Relaxed structures: Pbcn AlTaO4(001) on P63mc MgTe(10-10)

2 cells of AlTaO4(001) on 3 of MgTe(10-10), with [100] along [1-210]; the film is strained by +2.1% and −0.9% in the plane and −0.4% along its normal. The learned potential PET-MAD placed the film on the substrate, for up to three pairs of terminations. DFT then relaxed up to 6 Å on each side of the interface, with the rest of the substrate held and the rest of the film rigid, and the same atoms of each slab alone.

The interface (32 Al, 30 Mg, 128 O, 32 Ta and 30 Te atoms), relaxed in r2SCAN+rVV10:
252
Lattice="4.5544 0 0 0 22.3084 0 0 0 51.2" pbc="T T F"
Te 4.552 4.424 6.861
Te 4.552 11.861 6.861
Te 4.552 19.297 6.861
Mg 0.001 6.939 7.721
Mg 0.001 14.375 7.721
Mg 0.001 21.811 7.721
Mg 2.276 3.749 8.284
Mg 2.276 11.185 8.284
Mg 2.276 18.621 8.284
Te 2.28 0.881 8.418
Te 2.28 8.317 8.418
Te 2.28 15.753 8.418
Te 2.277 4.636 10.988
Te 2.277 12.072 10.988
Te 2.277 19.508 10.988
Mg 2.276 7.42 11.08
Mg 2.276 14.856 11.08
Mg 2.276 22.292 11.08
Te 0 0.947 12.333
Mg 0 3.738 12.333
Te 0 8.383 12.333
Mg 0 11.174 12.333
Te 0 15.819 12.333
Mg 0 18.61 12.333
Mg 0 0.02 14.963
Te 0 4.665 14.963
Mg 0 7.456 14.963
Te 0 12.101 14.963
Mg 0 14.892 14.963
Te 0 19.537 14.963
Te 2.277 0.947 16.277
Mg 2.277 3.738 16.277
Te 2.277 8.383 16.277
Mg 2.277 11.174 16.277
Te 2.277 15.819 16.277
Mg 2.277 18.61 16.277
Mg 2.277 0.02 18.907
Te 2.277 4.665 18.907
Mg 2.277 7.456 18.907
Te 2.277 12.101 18.907
Mg 2.277 14.892 18.907
Te 2.277 19.537 18.907
Mg 4.548 11.149 20.122
Mg 4.537 3.503 20.154
Te 0.036 8.4 20.161
Te 0.036 15.895 20.219
Te 0.028 0.749 20.413
Mg 4.508 18.77 20.369
Te 3.811 4.756 22.624
Mg 0.37 7.278 22.652
Te 4.252 11.961 22.747
Mg 0.235 14.702 22.707
Te 3.724 19.53 23.108
Mg 1.938 10.824 23.832
Mg 0.337 22.1 23.874
Te 2.646 1.504 23.953
Te 2.695 8.121 24.086
Te 2.54 15.543 24.073
Mg 1.21 4.183 24.386
Mg 1.165 18.045 24.392
O 1.427 11.192 25.723
O 0.157 5.542 25.842
O 0.151 16.881 25.892
O 0.858 22.144 25.89
O 0.616 2.983 25.964
O 0.516 13.938 25.988
O 0.75 19.399 25.993
O 0.578 8.536 26.128
Ta 1.666 1.526 26.598
Al 3.949 15.321 26.559
Ta 4.114 7.171 26.722
Al 4.056 4.165 26.84
Al 1.794 9.725 26.795
Al 1.616 20.841 26.815
Ta 1.588 12.757 26.851
Ta 4.162 18.299 27.023
O 2.986 2.741 27.433
O 2.844 5.456 27.504
O 2.975 13.955 27.47
O 2.882 16.691 27.547
O 2.756 19.544 27.508
O 2.789 22.206 27.498
O 2.757 8.345 27.56
O 2.914 11.069 27.6
O 0.48 15.261 28.248
O 0.455 1.308 28.252
O 0.663 6.911 28.32
O 0.742 9.719 28.343
O 0.645 20.724 28.346
O 0.479 4.066 28.359
O 0.503 12.503 28.355
O 0.742 18.074 28.476
Al 3.996 2.669 29.085
Ta 1.76 5.278 29.121
Al 1.726 8.257 29.104
Al 3.996 13.869 29.078
Ta 1.744 16.37 29.136
Ta 3.991 22.053 29.076
Ta 3.981 10.818 29.175
Al 1.8 19.449 29.175
O 2.978 1.322 29.896
O 2.939 4.024 29.932
O 2.739 6.889 29.916
O 3.002 12.494 29.908
O 2.968 15.177 29.942
O 2.804 18.051 29.902
O 2.807 20.791 29.948
O 2.801 9.584 29.972
O 0.532 13.946 30.639
O 0.508 2.762 30.658
O 0.456 5.519 30.691
O 0.668 8.365 30.658
O 0.739 11.105 30.711
O 0.49 16.654 30.689
O 0.7 19.501 30.694
O 0.724 22.248 30.664
Ta 1.737 1.549 31.488
Al 4.015 4.142 31.487
Ta 4.013 7.127 31.488
Al 1.737 9.719 31.487
Ta 1.737 12.704 31.488
Al 4.015 15.297 31.487
Ta 4.013 18.281 31.488
Al 1.737 20.874 31.487
O 2.962 2.764 32.31
O 2.989 5.502 32.289
O 2.789 8.341 32.31
O 2.763 11.078 32.289
O 2.962 13.919 32.31
O 2.989 16.656 32.289
O 2.789 19.496 32.31
O 2.763 22.232 32.289
O 0.512 4.062 33.028
O 0.713 6.902 33.05
O 0.686 9.641 33.028
O 0.512 15.216 33.028
O 0.713 18.056 33.05
O 0.686 20.795 33.028
O 0.486 1.325 33.05
O 0.486 12.479 33.05
Al 4.014 2.684 33.852
Ta 1.737 5.277 33.851
Al 1.737 8.262 33.852
Ta 4.014 10.854 33.851
Al 4.014 13.838 33.852
Ta 1.737 16.431 33.851
Al 1.737 19.416 33.852
Ta 4.014 22.009 33.851
O 2.987 1.325 34.653
O 2.963 4.063 34.675
O 2.764 6.903 34.654
O 2.789 9.64 34.675
O 2.987 12.479 34.653
O 2.963 15.217 34.675
O 2.764 18.057 34.654
O 2.789 20.794 34.675
O 0.512 2.765 35.393
O 0.487 5.501 35.414
O 0.686 8.34 35.393
O 0.711 11.079 35.413
O 0.512 13.919 35.393
O 0.487 16.655 35.414
O 0.686 19.494 35.393
O 0.711 22.233 35.413
Ta 1.737 1.549 36.216
Al 4.015 4.142 36.215
Ta 4.013 7.127 36.216
Al 1.737 9.719 36.215
Ta 1.737 12.704 36.216
Al 4.015 15.297 36.215
Ta 4.013 18.281 36.216
Al 1.737 20.874 36.215
O 2.962 2.764 37.039
O 2.989 5.502 37.017
O 2.789 8.341 37.039
O 2.763 11.078 37.017
O 2.962 13.919 37.039
O 2.989 16.656 37.017
O 2.789 19.496 37.039
O 2.763 22.232 37.017
O 0.486 1.325 37.779
O 0.512 4.062 37.756
O 0.713 6.902 37.778
O 0.686 9.641 37.757
O 0.486 12.479 37.779
O 0.512 15.216 37.756
O 0.713 18.056 37.778
O 0.686 20.795 37.757
Al 4.014 2.684 38.58
Ta 1.737 5.277 38.58
Al 1.737 8.262 38.58
Ta 4.014 10.854 38.58
Al 4.014 13.838 38.58
Ta 1.737 16.431 38.58
Al 1.737 19.416 38.58
Ta 4.014 22.009 38.58
O 3.024 1.305 39.381
O 2.954 4.051 39.408
O 2.73 6.884 39.381
O 2.8 9.626 39.41
O 3.024 12.46 39.381
O 2.954 15.205 39.408
O 2.73 18.038 39.381
O 2.8 20.78 39.41
O 0.526 2.812 40.12
O 0.671 8.389 40.121
O 0.526 13.967 40.12
O 0.671 19.543 40.121
O 0.476 5.489 40.167
O 0.722 11.065 40.168
O 0.476 16.643 40.167
O 0.722 22.219 40.168
Ta 1.689 1.564 40.928
Ta 4.061 7.141 40.929
Ta 1.689 12.718 40.928
Ta 4.061 18.295 40.929
Al 4.036 4.118 40.975
Al 1.715 9.694 40.976
Al 4.036 15.272 40.975
Al 1.715 20.848 40.976
O 2.981 5.473 41.725
O 2.77 11.049 41.726
O 2.981 16.627 41.725
O 2.77 22.203 41.726
O 2.977 2.736 41.754
O 2.776 8.314 41.759
O 2.977 13.89 41.754
O 2.776 19.468 41.759
O 0.616 1.357 42.482
O 0.58 6.931 42.483
O 0.616 12.511 42.482
O 0.58 18.085 42.483
O 0.439 4.046 42.667
O 0.755 9.622 42.668
O 0.439 15.2 42.667
O 0.755 20.776 42.668
Ta 1.905 5.233 43.247
Ta 1.905 16.387 43.247
Al 3.93 2.657 43.331
Al 1.821 8.234 43.335
Ta 3.844 10.808 43.25
Al 3.93 13.811 43.331
Al 1.821 19.389 43.335
Ta 3.844 21.962 43.25
O 2.857 3.938 44.13
O 2.89 9.515 44.135
O 2.857 15.092 44.13
O 2.89 20.669 44.135
O 3.552 1.183 44.283
O 2.201 6.759 44.285
O 3.552 12.338 44.283
O 2.201 17.913 44.285

The strained slab of Pbcn AlTaO4(001) alone (32 Al, 128 O and 32 Ta atoms), relaxed in r2SCAN+rVV10:
192
Lattice="4.5544 0 0 0 22.3084 0 0 0 32" pbc="T T F"
O 1.237 0.042 6.76
O 4.453 5.62 6.76
O 1.237 11.197 6.76
O 4.453 16.774 6.759
O 0.573 2.869 6.906
O 0.562 8.446 6.907
O 0.574 14.023 6.906
O 0.563 19.6 6.907
Al 4.064 4.149 7.709
Al 1.627 9.726 7.709
Al 4.064 15.303 7.709
Al 1.627 20.88 7.709
Ta 1.536 1.577 7.78
Ta 4.155 7.154 7.781
Ta 1.536 12.731 7.78
Ta 4.155 18.308 7.781
O 2.998 2.762 8.382
O 2.692 8.339 8.382
O 2.998 13.916 8.382
O 2.692 19.492 8.382
O 2.827 5.457 8.554
O 2.864 11.034 8.554
O 2.826 16.611 8.554
O 2.864 22.188 8.554
O 0.466 1.333 9.31
O 0.468 4.065 9.277
O 0.67 6.91 9.311
O 0.668 9.642 9.277
O 0.467 12.487 9.31
O 0.468 15.219 9.277
O 0.67 18.064 9.31
O 0.668 20.796 9.278
Al 3.961 2.687 10.057
Ta 1.755 5.242 10.106
Al 1.729 8.264 10.058
Ta 3.936 10.819 10.106
Al 3.962 13.841 10.057
Ta 1.755 16.396 10.106
Al 1.729 19.419 10.058
Ta 3.936 21.973 10.106
O 2.968 1.315 10.867
O 2.921 3.991 10.916
O 2.724 6.892 10.867
O 2.771 9.568 10.916
O 2.968 12.47 10.867
O 2.921 15.145 10.916
O 2.724 18.046 10.867
O 2.771 20.722 10.916
O 0.492 2.763 11.621
O 0.645 8.34 11.621
O 0.491 13.917 11.621
O 0.645 19.494 11.622
O 0.421 5.505 11.656
O 0.716 11.082 11.656
O 0.421 16.659 11.656
O 0.716 22.236 11.656
Ta 1.707 1.531 12.454
Al 3.985 4.124 12.453
Ta 3.983 7.109 12.454
Al 1.707 9.701 12.453
Ta 1.707 12.686 12.454
Al 3.985 15.278 12.453
Ta 3.983 18.263 12.454
Al 1.707 20.855 12.453
O 2.932 2.746 13.276
O 2.959 5.484 13.255
O 2.759 8.323 13.276
O 2.733 11.06 13.254
O 2.932 13.9 13.276
O 2.959 16.638 13.255
O 2.759 19.477 13.276
O 2.733 22.214 13.254
O 0.456 1.307 14.016
O 0.482 4.044 13.993
O 0.683 6.884 14.015
O 0.656 9.623 13.994
O 0.456 12.461 14.016
O 0.482 15.198 13.993
O 0.683 18.038 14.015
O 0.656 20.777 13.994
Al 3.984 2.666 14.818
Ta 1.707 5.259 14.817
Al 1.707 8.244 14.818
Ta 3.984 10.836 14.817
Al 3.984 13.82 14.818
Ta 1.707 16.413 14.817
Al 1.707 19.398 14.818
Ta 3.984 21.991 14.817
O 2.957 1.307 15.619
O 2.933 4.045 15.64
O 2.734 6.885 15.62
O 2.759 9.622 15.641
O 2.957 12.461 15.619
O 2.933 15.199 15.64
O 2.734 18.039 15.62
O 2.759 20.776 15.641
O 0.482 2.747 16.358
O 0.457 5.483 16.379
O 0.656 8.322 16.359
O 0.681 11.061 16.379
O 0.482 13.901 16.358
O 0.457 16.637 16.379
O 0.656 19.476 16.359
O 0.681 22.215 16.379
Ta 1.707 1.531 17.182
Al 3.985 4.124 17.181
Ta 3.983 7.109 17.182
Al 1.707 9.701 17.181
Ta 1.707 12.686 17.182
Al 3.985 15.278 17.181
Ta 3.983 18.263 17.182
Al 1.707 20.855 17.181
O 2.932 2.746 18.004
O 2.959 5.484 17.983
O 2.759 8.323 18.005
O 2.733 11.06 17.983
O 2.932 13.9 18.004
O 2.959 16.638 17.983
O 2.759 19.477 18.005
O 2.733 22.214 17.983
O 0.456 1.307 18.744
O 0.482 4.044 18.722
O 0.683 6.884 18.744
O 0.656 9.623 18.723
O 0.456 12.461 18.744
O 0.482 15.198 18.722
O 0.683 18.038 18.744
O 0.656 20.777 18.723
Al 3.984 2.666 19.546
Ta 1.707 5.259 19.545
Al 1.707 8.244 19.546
Ta 3.984 10.836 19.546
Al 3.984 13.82 19.546
Ta 1.707 16.413 19.545
Al 1.707 19.398 19.546
Ta 3.984 21.991 19.546
O 2.994 1.287 20.347
O 2.7 6.866 20.347
O 2.994 12.441 20.347
O 2.7 18.02 20.347
O 2.924 4.033 20.374
O 2.77 9.608 20.376
O 2.924 15.187 20.374
O 2.77 20.762 20.376
O 0.495 2.794 21.086
O 0.446 5.471 21.133
O 0.641 8.371 21.086
O 0.692 11.047 21.134
O 0.495 13.949 21.086
O 0.446 16.625 21.133
O 0.641 19.525 21.086
O 0.692 22.201 21.134
Ta 1.659 1.546 21.894
Al 4.006 4.1 21.941
Ta 4.031 7.123 21.894
Al 1.684 9.675 21.942
Ta 1.659 12.7 21.894
Al 4.006 15.254 21.941
Ta 4.031 18.277 21.894
Al 1.684 20.83 21.942
O 2.947 2.717 22.72
O 2.951 5.455 22.691
O 2.746 8.296 22.725
O 2.74 11.031 22.692
O 2.947 13.872 22.72
O 2.951 16.609 22.691
O 2.746 19.45 22.725
O 2.74 22.185 22.692
O 0.586 1.339 23.448
O 0.55 6.912 23.449
O 0.586 12.493 23.448
O 0.55 18.067 23.449
O 0.409 4.028 23.633
O 0.725 9.604 23.634
O 0.409 15.182 23.633
O 0.725 20.758 23.634
Ta 1.875 5.215 24.213
Ta 3.814 10.79 24.216
Ta 1.875 16.369 24.213
Ta 3.814 21.944 24.216
Al 3.9 2.639 24.297
Al 1.791 8.216 24.3
Al 3.9 13.793 24.297
Al 1.791 19.37 24.3
O 2.826 3.92 25.096
O 2.86 9.497 25.1
O 2.826 15.074 25.096
O 2.86 20.651 25.1
O 3.522 1.165 25.249
O 3.522 12.32 25.249
O 2.171 6.741 25.251
O 2.171 17.895 25.251
